Relaxed crystal structures

MgInO(PO4) (Pnma), relaxed in r2SCAN+rVV10:
{"group": "Pnma", "cell": {"a": 7.389, "b": 6.566, "c": 7.795}, "sites": [["Mg", "4a", 0, 0, 0], ["In", "4c", 0.3688, 0.75, 0.1975], ["P", "4c", 0.3591, 0.25, 0.1586], ["O", "4c", 0.1869, 0.25, 0.0474], ["O", "4c", 0.5284, 0.25, 0.0479], ["O", "4c", 0.098, 0.75, 0.136], ["O", "8d", 0.3606, 0.0622, 0.278]]}

MgInO(PO4) (Pnnm), relaxed in r2SCAN+rVV10:
{"group": "Pnnm", "cell": {"a": 8.098, "b": 8.368, "c": 6.198}, "sites": [["In", "4e", 0, 0, 0.234], ["Mg", "4g", 0.3671, 0.1386, 0.5], ["P", "4g", 0.2481, 0.2592, 0], ["O", "4g", 0.3973, 0.3623, 0.5], ["O", "4g", 0.4206, 0.3493, 0], ["O", "4g", 0.12, 0.3953, 0], ["O", "8h", 0.2376, 0.1563, 0.2058]]}

Mg2Cd3SiO4(PO4)2 (I41/acd), relaxed in r2SCAN+rVV10:
{"group": "I4_1/acd", "origin": 2, "cell": {"a": 11.946, "c": 11.965}, "sites": [["Cd", "16e", 0.1227, 0, 0.25], ["Cd", "8b", 0, 0.25, 0.125], ["Mg", "16c", 0, 0, 0], ["P", "16e", 0.3736, 0, 0.25], ["Si", "8a", 0, 0.25, 0.375], ["O", "32g", 0.0471, 0.0469, 0.6593], ["O", "32g", 0.6601, 0.0434, 0.0486], ["O", "32g", 0.0542, 0.6578, 0.037]]}

MgInO(PO4) (Pnma), relaxed in r2SCAN+rVV10:
{"group": "Pnma", "cell": {"a": 7.368, "b": 6.523, "c": 7.974}, "sites": [["In", "4a", 0, 0, 0], ["Mg", "4c", 0.3685, 0.75, 0.1924], ["P", "4c", 0.3791, 0.25, 0.1458], ["O", "4c", 0.2016, 0.25, 0.0374], ["O", "4c", 0.5427, 0.25, 0.0344], ["O", "4c", 0.1002, 0.75, 0.1367], ["O", "8d", 0.3703, 0.0568, 0.2578]]}

Mg3SnO2(PO4)2 (P21/c), relaxed in r2SCAN+rVV10:
{"group": "P2_1/n", "cell": {"a": 7.811, "b": 7.369, "c": 6.382, "beta": 90.23}, "sites": [["Sn", "2a", 0, 0, 0], ["Mg", "2d", 0, 0, 0.5], ["Mg", "4e", 0.1909, 0.3692, 0.755], ["P", "4e", 0.1546, 0.3698, 0.2458], ["O", "4e", 0.052, 0.1873, 0.2455], ["O", "4e", 0.0342, 0.5273, 0.2548], ["O", "4e", 0.1289, 0.1026, 0.761], ["O", "4e", 0.2717, 0.3743, 0.0549], ["O", "4e", 0.2684, 0.3596, 0.4474]]}

LuMg2InO2(PO4)2 (P21/c), relaxed in r2SCAN+rVV10:
{"group": "P2_1/n", "cell": {"a": 8.064, "b": 7.305, "c": 6.601, "beta": 89.42}, "sites": [["In", "2a", 0, 0, 0], ["Lu", "2d", 0, 0, 0.5], ["Mg", "4e", 0.1925, 0.3716, 0.7502], ["P", "4e", 0.1447, 0.3821, 0.2529], ["O", "4e", 0.037, 0.2035, 0.2505], ["O", "4e", 0.0342, 0.5471, 0.26], ["O", "4e", 0.1398, 0.1011, 0.7587], ["O", "4e", 0.2538, 0.3798, 0.0594], ["O", "4e", 0.2568, 0.3678, 0.4412]]}

MgInO(PO4) (P-1), relaxed in r2SCAN+rVV10:
{"group": "P-1", "cell": {"a": 7.441, "b": 8.453, "c": 6.084, "alpha": 89.62, "beta": 99.81, "gamma": 105.18}, "sites": [["Mg", "2i", 0.3452, 0.7118, 0.4683], ["In", "2i", 0.2956, 0.7026, 0.9591], ["In", "2i", 0.093, 0.3697, 0.6349], ["Mg", "2i", 0.1437, 0.9526, 0.2056], ["P", "2i", 0.2954, 0.0612, 0.7204], ["P", "2i", 0.2897, 0.3341, 0.1947], ["O", "2i", 0.1272, 0.1791, 0.1651], ["O", "2i", 0.1431, 0.7168, 0.2061], ["O", "2i", 0.28, 0.4382, 0.9836], ["O", "2i", 0.2924, 0.9624, 0.9343], ["O", "2i", 0.1155, 0.1253, 0.6818], ["O", "2i", 0.1332, 0.6251, 0.6461], ["O", "2i", 0.2906, 0.4418, 0.3997], ["O", "2i", 0.2975, 0.955, 0.5195], ["O", "2i", 0.4802, 0.285, 0.2368], ["O", "2i", 0.4705, 0.2117, 0.7491]]}

Mg5In4Ga2O8(PO4)4 (C2/m), relaxed in r2SCAN+rVV10:
{"group": "C2/m", "cell": {"a": 8.277, "b": 17.192, "c": 5.943, "beta": 92.25}, "sites": [["Ga", "4i", 0.3848, 0, 0.2442], ["P", "8j", 0.1376, 0.1699, 0.2357], ["Mg", "4g", 0.5, 0.1746, 0], ["Mg", "4h", 0.5, 0.1781, 0.5], ["In", "8j", 0.2652, 0.4093, 0.2747], ["Mg", "2a", 0, 0, 0], ["O", "4i", 0.2381, 0, -0.0195], ["O", "4i", 0.2528, 0, 0.4887], ["O", "8j", 0.2438, 0.1674, 0.0291], ["O", "8j", 0.2496, 0.169, 0.4504], ["O", "8j", 0.023, 0.0982, 0.2339], ["O", "8j", 0.0373, 0.245, 0.2439], ["O", "8j", 0.5082, 0.0928, 0.248]]}

Mg4CdIn4Ga2O8(PO4)4 (C2/m), relaxed in r2SCAN+rVV10:
{"group": "C2/m", "cell": {"a": 8.325, "b": 17.459, "c": 5.94, "beta": 92.06}, "sites": [["Ga", "4i", 0.3906, 0, 0.247], ["P", "8j", 0.1387, 0.1729, 0.238], ["Mg", "4g", 0.5, 0.1728, 0], ["Mg", "4h", 0.5, 0.1781, 0.5], ["In", "8j", 0.264, 0.4088, 0.2794], ["Cd", "2a", 0, 0, 0], ["O", "4i", 0.2562, 0, -0.0248], ["O", "4i", 0.2522, 0, 0.4864], ["O", "8j", 0.2426, 0.1664, 0.0297], ["O", "8j", 0.2519, 0.1706, 0.4505], ["O", "8j", 0.0195, 0.1048, 0.2479], ["O", "8j", 0.0436, 0.2482, 0.2426], ["O", "8j", 0.5087, 0.0929, 0.2513]]}

Mg5In6O8(PO4)4 (C2/m), relaxed in r2SCAN+rVV10:
{"group": "C2/m", "cell": {"a": 8.365, "b": 17.45, "c": 6.059, "beta": 92.13}, "sites": [["In", "4i", 0.3869, 0, 0.2444], ["P", "8j", 0.1387, 0.1692, 0.2355], ["Mg", "4g", 0.5, 0.1786, 0], ["Mg", "4h", 0.5, 0.1813, 0.5], ["In", "8j", 0.2716, 0.4071, 0.2738], ["Mg", "2a", 0, 0, 0], ["O", "4i", 0.2301, 0, -0.0356], ["O", "4i", 0.243, 0, 0.5081], ["O", "8j", 0.2443, 0.1669, 0.0329], ["O", "8j", 0.2492, 0.1676, 0.4463], ["O", "8j", 0.0262, 0.0982, 0.2314], ["O", "8j", 0.0376, 0.2426, 0.2442], ["O", "8j", 0.5202, 0.1012, 0.249]]}

Mg5In2Ga4O8(PO4)4 (C2/m), relaxed in r2SCAN:
{"group": "C2/m", "cell": {"a": 8.031, "b": 17.29, "c": 5.946, "beta": 91.28}, "sites": [["In", "4i", 0.3879, 0, 0.2409], ["P", "8j", 0.1293, 0.165, 0.2444], ["Mg", "4g", 0.5, 0.1791, 0], ["Mg", "4h", 0.5, 0.1812, 0.5], ["Ga", "8j", 0.2658, 0.4147, 0.2803], ["Mg", "2a", 0, 0, 0], ["O", "4i", 0.2373, 0, 0.9485], ["O", "4i", 0.2405, 0, 0.5172], ["O", "8j", 0.2432, 0.1597, 0.0418], ["O", "8j", 0.2382, 0.1601, 0.4639], ["O", "8j", 0.0058, 0.095, 0.2366], ["O", "8j", 0.0322, 0.241, 0.2484], ["O", "8j", 0.5332, 0.1002, 0.2513]]}

Mg5In2Ga4O8(PO4)4 (C2/m), relaxed in r2SCAN:
{"group": "C2/m", "cell": {"a": 7.898, "b": 17.579, "c": 6.122, "beta": 91.76}, "sites": [["Mg", "4i", 0.387, 0, 0.2284], ["P", "8j", 0.1235, 0.1648, 0.2546], ["In", "4g", 0.5, 0.1785, 0], ["Mg", "4h", 0.5, 0.1771, 0.5], ["Ga", "8j", 0.2626, 0.4224, 0.3031], ["Mg", "2a", 0, 0, 0], ["O", "4i", 0.2409, 0, 0.9359], ["O", "4i", 0.2495, 0, 0.4922], ["O", "8j", 0.2321, 0.1648, 0.0533], ["O", "8j", 0.2353, 0.1598, 0.4661], ["O", "8j", 0.0004, 0.0959, 0.2397], ["O", "8j", 0.0236, 0.2404, 0.2635], ["O", "8j", 0.5313, 0.099, 0.2551]]}

Mg4CdIn2Ga4O8(PO4)4 (C2/m), relaxed in r2SCAN+rVV10:
{"group": "C2/m", "cell": {"a": 7.952, "b": 17.545, "c": 6.027, "beta": 91.93}, "sites": [["In", "4i", 0.3957, 0, 0.2347], ["P", "8j", 0.1287, 0.1678, 0.2471], ["Mg", "4g", 0.5, 0.1778, 0], ["Mg", "4h", 0.5, 0.1824, 0.5], ["Ga", "8j", 0.264, 0.4149, 0.299], ["Cd", "2a", 0, 0, 0], ["O", "4i", 0.2587, 0, 0.9295], ["O", "4i", 0.2413, 0, 0.5032], ["O", "8j", 0.2412, 0.1589, 0.0492], ["O", "8j", 0.2396, 0.1627, 0.465], ["O", "8j", -0.0004, 0.1005, 0.2511], ["O", "8j", 0.0341, 0.2437, 0.2469], ["O", "8j", 0.5321, 0.1015, 0.2556]]}
